Relaxed structures: ZnO/Mg0.1875Zn0.8125O on GaN(0001)

Each layer is strained to the substrate's lattice, and an alloy is one quasirandom cell.

A superlattice of the two layers (Mg4O48Zn44), relaxed in r2SCAN:
96
Lattice="6.364 0 0 -3.182 5.5114 0 0 0 31.6956" pbc="T T T"
O 0 1.836 0.646
O 3.182 1.837 0.649
O -1.591 4.592 0.648
O 1.591 4.592 0.648
Zn 1.59 0.918 1.328
Zn 4.774 0.918 1.328
Zn 0 3.673 1.327
Zn 3.182 3.674 1.33
O 1.591 0.918 3.291
O 4.773 0.918 3.291
O 0 3.673 3.291
O 3.182 3.673 3.292
Zn 0 1.836 3.97
Zn 3.182 1.836 3.97
Zn -1.591 4.592 3.97
Zn 1.591 4.592 3.97
O 0 1.836 5.935
O 3.182 1.836 5.935
O -1.591 4.592 5.935
O 1.591 4.592 5.935
Zn 1.591 0.918 6.617
Zn 4.773 0.918 6.617
Zn 0 3.674 6.617
Zn 3.182 3.674 6.617
O 1.591 0.918 8.584
O 4.773 0.918 8.584
O 0 3.674 8.584
O 3.182 3.673 8.583
Zn 0 1.836 9.268
Zn 3.182 1.837 9.268
Zn -1.591 4.592 9.269
Zn 1.591 4.592 9.269
O 0 1.837 11.233
O 3.182 1.838 11.234
O -1.592 4.592 11.234
O 1.592 4.592 11.234
Zn 1.591 0.918 11.914
Zn 4.773 0.918 11.914
Zn 0 3.674 11.916
Zn 3.182 3.674 11.92
O 1.591 0.92 13.878
O 4.773 0.92 13.878
O 0 3.676 13.88
O 3.182 3.676 13.885
Zn 0 1.838 14.559
Zn 3.182 1.834 14.563
Zn -1.588 4.597 14.562
Zn 1.588 4.597 14.562
O 0 1.84 16.524
O 3.182 1.853 16.528
O -1.603 4.589 16.528
O 1.603 4.589 16.528
Zn 1.598 0.917 17.199
Zn 4.766 0.917 17.199
Zn 0 3.685 17.196
Mg 3.182 3.677 17.192
O 3.182 3.676 19.144
O 1.592 0.923 19.165
O 4.772 0.923 19.165
O 0 3.679 19.163
Zn 0 1.841 19.843
Zn -1.596 4.593 19.841
Zn 1.596 4.593 19.841
Zn 3.182 1.847 19.851
O 0 1.84 21.807
O 3.182 1.84 21.812
O -1.593 4.594 21.802
O 1.593 4.594 21.802
Zn 1.59 0.916 22.485
Zn 4.774 0.916 22.485
Zn 0 3.681 22.481
Zn 3.182 3.68 22.489
O 1.59 0.927 24.446
O 4.774 0.927 24.446
O 0 3.657 24.443
O 3.182 3.653 24.451
Mg 0 1.826 25.093
Mg 3.182 1.818 25.093
Zn -1.589 4.597 25.106
Zn 1.589 4.597 25.106
O 0 1.837 27.043
O 3.182 1.856 27.043
O -1.603 4.588 27.072
O 1.603 4.588 27.072
Zn 1.6 0.924 27.732
Zn 4.764 0.924 27.732
Zn 0 3.676 27.731
Mg 3.182 3.672 27.735
O 1.592 0.919 29.697
O 4.772 0.919 29.697
O 0 3.675 29.698
O 3.182 3.674 29.684
Zn 0 1.837 30.377
Zn 3.182 1.843 30.382
Zn -1.595 4.591 30.379
Zn 1.595 4.591 30.379
